Relaxed structures: P63/mmc WB2(0001) on Pmc21 InGaN2(100) [wurtzite (11-20)]

4 cells of WB2(0001) on 1 of InGaN2(100), with [1-100] along [001]; the film is strained by +4.7% and −2.7% in the plane and −0.4% along its normal. The learned potential PET-MAD placed the film on the substrate, for up to three pairs of terminations. DFT then relaxed up to 6 Å on each side of the interface, with the rest of the substrate held and the rest of the film rigid, and the same atoms of each slab alone.

The interface (32 B, 14 Ga, 14 In, 28 N and 16 W atoms), relaxed in r2SCAN+rVV10:
104
Lattice="5.4497 0 0 0 5.8485 0 0 0 50.4" pbc="T T F"
N 4.89 1.085 7.305
N 2.165 4.765 7.306
In 2.839 0.889 7.414
In 0.112 4.96 7.411
Ga 0.002 1.978 8.923
N 1.946 2.096 8.915
N 4.671 3.754 8.914
Ga 2.727 3.872 8.923
In 2.729 1.014 10.623
N 4.904 1.08 10.622
In 0.004 4.834 10.622
N 2.178 4.769 10.623
Ga 0.007 1.987 12.283
N 1.951 2.085 12.283
N 4.676 3.763 12.283
Ga 2.732 3.862 12.283
In 2.726 1.012 13.953
N 4.896 1.078 13.953
In 0.001 4.837 13.953
N 2.172 4.771 13.953
Ga 0.007 1.987 15.624
N 1.951 2.085 15.624
N 4.676 3.763 15.624
Ga 2.732 3.862 15.624
In 2.726 1.012 17.294
N 4.896 1.078 17.294
In 0.001 4.837 17.294
N 2.172 4.771 17.294
Ga 0.007 1.987 18.965
N 1.951 2.085 18.965
N 4.676 3.763 18.965
Ga 2.732 3.862 18.965
In 2.726 1.012 20.636
N 4.896 1.078 20.636
In 0.001 4.837 20.636
N 2.172 4.771 20.636
Ga 0.007 1.987 22.306
N 1.951 2.085 22.306
N 4.676 3.763 22.306
Ga 2.732 3.862 22.306
In 2.726 1.012 23.977
N 4.896 1.078 23.977
In 0.001 4.837 23.977
N 2.172 4.771 23.977
Ga 0.005 1.959 25.616
Ga 2.739 3.885 25.603
N 1.945 2.117 25.68
N 4.678 3.735 25.673
N 2.144 4.917 27.113
N 4.781 0.981 27.156
In 0.02 4.689 27.396
In 2.636 1.28 27.528
Ga 2.822 4.643 28.839
Ga 0.054 1.3 28.866
N 2.704 2.651 29.498
N 5.307 3.928 29.515
W 1.835 1.044 30.72
W 4.328 2.568 30.802
W 1.557 3.905 30.847
W 4.461 5.443 30.809
B 5.366 1.054 32.292
B 2.596 2.501 32.346
B 2.617 5.409 32.3
B 5.311 3.965 32.367
B 1.69 1.025 32.934
B 4.413 2.503 32.991
B 1.68 3.968 33
B 4.41 5.443 32.965
W 5.343 1.043 34.556
W 2.622 2.496 34.55
W 5.337 3.971 34.56
W 2.615 5.433 34.57
B 1.729 1.042 36.136
B 3.543 1.042 36.137
B 0.819 2.504 36.137
B 4.454 2.504 36.136
B 1.729 3.966 36.136
B 3.543 3.966 36.137
B 0.819 5.428 36.137
B 4.454 5.428 36.136
W 5.352 1.042 37.718
W 2.628 2.505 37.718
W 5.352 3.967 37.718
W 2.628 5.429 37.718
B 1.691 1.04 39.275
B 4.416 2.503 39.275
B 1.691 3.965 39.275
B 4.416 5.427 39.275
B 5.354 1.041 39.925
B 2.629 2.503 39.925
B 5.354 3.966 39.925
B 2.629 5.428 39.925
W 1.69 1.044 41.509
W 4.415 2.506 41.509
W 1.69 3.968 41.509
W 4.415 5.43 41.509
B 3.492 1.042 43.066
B 5.308 1.041 43.08
B 0.767 2.504 43.066
B 2.583 2.504 43.08
B 3.492 3.966 43.066
B 5.308 3.966 43.08
B 0.767 5.428 43.066
B 2.583 5.428 43.08

The strained slab of P63/mmc WB2(0001) alone (32 B and 16 W atoms), relaxed in r2SCAN+rVV10:
48
Lattice="5.4497 0 0 0 5.8485 0 0 0 25.6" pbc="T T F"
W 1.634 1.058 6.659
W 4.359 2.52 6.659
W 1.634 3.982 6.659
W 4.359 5.445 6.659
B 5.311 1.058 8.143
B 2.587 2.52 8.143
B 5.311 3.982 8.143
B 2.587 5.444 8.143
B 1.659 1.058 8.773
B 4.384 2.52 8.773
B 1.659 3.982 8.773
B 4.384 5.445 8.773
W 5.313 1.058 10.385
W 2.588 2.52 10.385
W 5.313 3.982 10.385
W 2.588 5.444 10.385
B 1.699 1.058 11.971
B 3.513 1.058 11.971
B 0.788 2.52 11.971
B 4.424 2.52 11.971
B 1.699 3.982 11.971
B 3.513 3.982 11.971
B 0.788 5.445 11.971
B 4.424 5.444 11.971
W 5.322 1.059 13.552
W 2.597 2.521 13.552
W 5.322 3.983 13.552
W 2.597 5.445 13.552
B 1.661 1.057 15.109
B 4.386 2.519 15.109
B 1.661 3.981 15.109
B 4.386 5.443 15.109
B 5.324 1.058 15.759
B 2.599 2.52 15.759
B 5.324 3.982 15.759
B 2.599 5.444 15.759
W 1.659 1.06 17.343
W 4.384 2.522 17.343
W 1.659 3.984 17.343
W 4.384 5.446 17.343
B 3.461 1.059 18.9
B 5.277 1.058 18.914
B 0.736 2.521 18.9
B 2.552 2.52 18.914
B 3.461 3.983 18.9
B 5.277 3.982 18.914
B 0.736 5.445 18.9
B 2.552 5.444 18.914
